Relaxed surfaces of Ta2AsK3 (Cmcm)

Miller indices refer to the conventional cell with roughly a = 4.8 Å, b = 95.0 Å, c = 4.8 Å. A slab's termination, or an adsorbate's site, needn't be the most stable one. Unless it was free, the lattice is the bulk crystal's, which may come from another functional.

A (010) slab (4 As, 12 K and 8 Ta atoms), relaxed in r2SCAN with the first 17 atoms held:
24
Lattice="4.7892 0 0 0 4.7907 0 0 0 61.2801" pbc="T T F"
Ta 1.197 0 13.023
Ta 3.592 2.395 13.02
Ta 3.592 0 14.563
Ta 1.197 2.395 14.566
Ta 1.197 0 16.192
Ta 3.592 2.395 16.222
As 3.592 0 17.374
As 1.197 2.395 17.373
K 1.197 0 19.806
K 3.592 2.395 23.497
K 1.197 0 26.844
K 3.592 2.395 30.165
K 1.197 0 33.492
K 3.592 2.395 36.836
K 1.197 0 40.16
K 3.592 2.395 43.505
K 1.197 0 46.832
K 3.592 0 7.84
As 1.197 0 10.21
As 3.592 2.395 10.21
Ta 3.592 0 11.402
Ta 1.197 2.395 11.368
K 3.592 2.395 50.156
K 1.197 0 53.493
